Relaxed surfaces of CaB2C14 (Imm2)

Miller indices refer to the conventional cell with roughly a = 5.0 Å, b = 8.8 Å, c = 8.7 Å. A slab's termination, or an adsorbate's site, needn't be the most stable one. Unless it was free, the lattice is the bulk crystal's, which may come from another functional.

A (010) slab (12 B, 84 C and 6 Ca atoms), relaxed in r2SCAN:
102
Lattice="8.7272 0 0 0 10.0742 0 0 0 28.1902" pbc="T T F"
Ca 8.723 10.063 7.869
B 2.887 2.51 9.623
C 3.635 3.802 9.627
C 5.069 3.789 9.624
C 5.771 5.028 9.648
C 3.635 6.254 9.634
C 5.069 6.267 9.629
B 2.887 7.546 9.631
C 3.641 1.22 9.678
C 5.076 1.236 9.68
C 1.401 2.516 9.729
C 5.808 2.512 9.683
C 8.005 3.737 9.706
C 0.703 3.762 9.711
C 1.435 5.028 9.685
C 2.896 5.028 9.658
B 7.259 5.028 9.673
C 0.703 6.294 9.714
C 8.005 6.319 9.709
C 1.401 7.54 9.734
C 5.808 7.544 9.687
C 3.641 8.836 9.683
C 5.076 8.82 9.683
C 2.915 10.065 9.744
C 7.28 2.519 9.75
C 7.28 7.537 9.754
C 5.772 10.065 9.761
C 0.713 1.279 9.873
C 8.003 1.287 9.885
C 0.713 8.777 9.876
C 8.003 8.77 9.887
C 1.453 10.065 9.851
B 7.25 10.065 9.954
Ca 4.38 2.566 11.902
Ca 4.385 7.502 11.91
B 7.296 -0.001 13.982
C 0.753 1.277 14.027
C 8.047 1.292 14.013
C 8.047 3.746 14.022
C 0.753 3.76 14.037
B 7.297 5.038 13.993
C 8.047 6.329 14.045
C 0.753 8.797 14.047
C 8.047 8.783 14.037
C 1.489 0 14.065
C 2.955 0 14.113
C 5.812 0 14.08
C 3.684 1.227 14.145
C 5.117 1.241 14.134
C 1.449 2.518 14.091
C 5.852 2.518 14.109
C 7.319 2.519 14.053
C 1.489 5.037 14.081
C 2.955 5.037 14.137
C 5.813 5.037 14.099
C 0.753 6.314 14.056
C 1.449 7.556 14.11
C 5.852 7.556 14.125
C 7.319 7.556 14.078
C 5.116 8.833 14.143
B 2.933 2.518 14.197
C 3.684 3.81 14.168
C 5.117 3.795 14.154
C 3.683 6.264 14.177
C 5.117 6.279 14.163
B 2.933 7.556 14.209
C 3.684 8.847 14.153
Ca 0.021 0.054 16.28
Ca 0.017 4.99 16.288
B 2.886 7.565 18.236
C 3.639 6.269 18.306
C 5.077 6.277 18.317
C 5.816 7.565 18.339
C 3.639 8.86 18.303
C 5.077 8.852 18.314
C 2.916 0.019 18.436
C 2.916 5.037 18.44
C 1.409 7.565 18.43
C 7.279 7.565 18.447
C 1.444 0.012 18.503
C 5.765 0.015 18.457
C 3.641 1.237 18.482
C 5.066 1.261 18.476
C 1.407 2.528 18.542
B 2.895 2.528 18.517
C 5.798 2.528 18.505
C 7.26 2.528 18.533
C 3.641 3.819 18.484
C 5.066 3.794 18.479
C 1.444 5.043 18.508
C 5.765 5.04 18.461
C 0.712 6.32 18.51
C 8.005 6.336 18.512
C 0.712 8.809 18.507
C 8.005 8.794 18.507
B 7.25 0.01 18.56
C 0.706 1.288 18.561
C 7.999 1.301 18.556
C 0.706 3.767 18.566
C 7.999 3.754 18.563
B 7.25 5.045 18.567
Ca 4.359 7.567 20.321

A (010) slab (6 B, 42 C and 3 Ca atoms), relaxed in r2SCAN with the first 17 atoms held:
51
Lattice="5.0371 0 0 0 8.7272 0 0 0 26.0942" pbc="T T F"
Ca 2.519 4.374 11.9
C 1.277 0.723 14.042
C 3.76 0.723 14.042
B 0 7.267 13.996
C 1.291 8.018 14.035
C 3.746 8.018 14.035
C 2.519 1.419 14.097
C 0 1.459 14.07
C 0 2.926 14.12
C 1.242 5.087 14.148
C 3.796 5.087 14.148
C 0 5.783 14.094
C 2.519 5.823 14.12
C 2.519 7.289 14.07
B 2.519 2.903 14.194
C 1.227 3.654 14.155
C 3.81 3.654 14.155
Ca 0 0.061 7.528
C 0 2.976 9.637
B 2.519 2.953 9.565
C 1.227 3.705 9.603
C 3.81 3.705 9.603
C 1.242 5.137 9.623
C 3.795 5.137 9.623
C 1.277 0.773 9.734
C 3.76 0.773 9.734
C 0 1.509 9.696
C 2.519 1.469 9.668
C 0 5.834 9.676
C 2.519 5.874 9.654
C 2.519 7.338 9.708
C 1.291 8.068 9.748
C 3.746 8.068 9.748
B 0 7.317 9.788
Ca 0 0.007 16.332
C 0 1.394 18.538
C 2.519 1.357 18.522
B 2.519 2.848 18.48
C 0 2.871 18.485
C 1.223 3.593 18.467
C 3.814 3.593 18.467
C 1.243 5.016 18.471
C 3.794 5.016 18.471
C 0 5.708 18.492
C 2.519 5.75 18.482
C 2.519 7.21 18.513
C 1.29 7.947 18.548
C 3.747 7.947 18.548
C 1.276 0.656 18.561
C 3.761 0.656 18.561
B 0 7.195 18.576
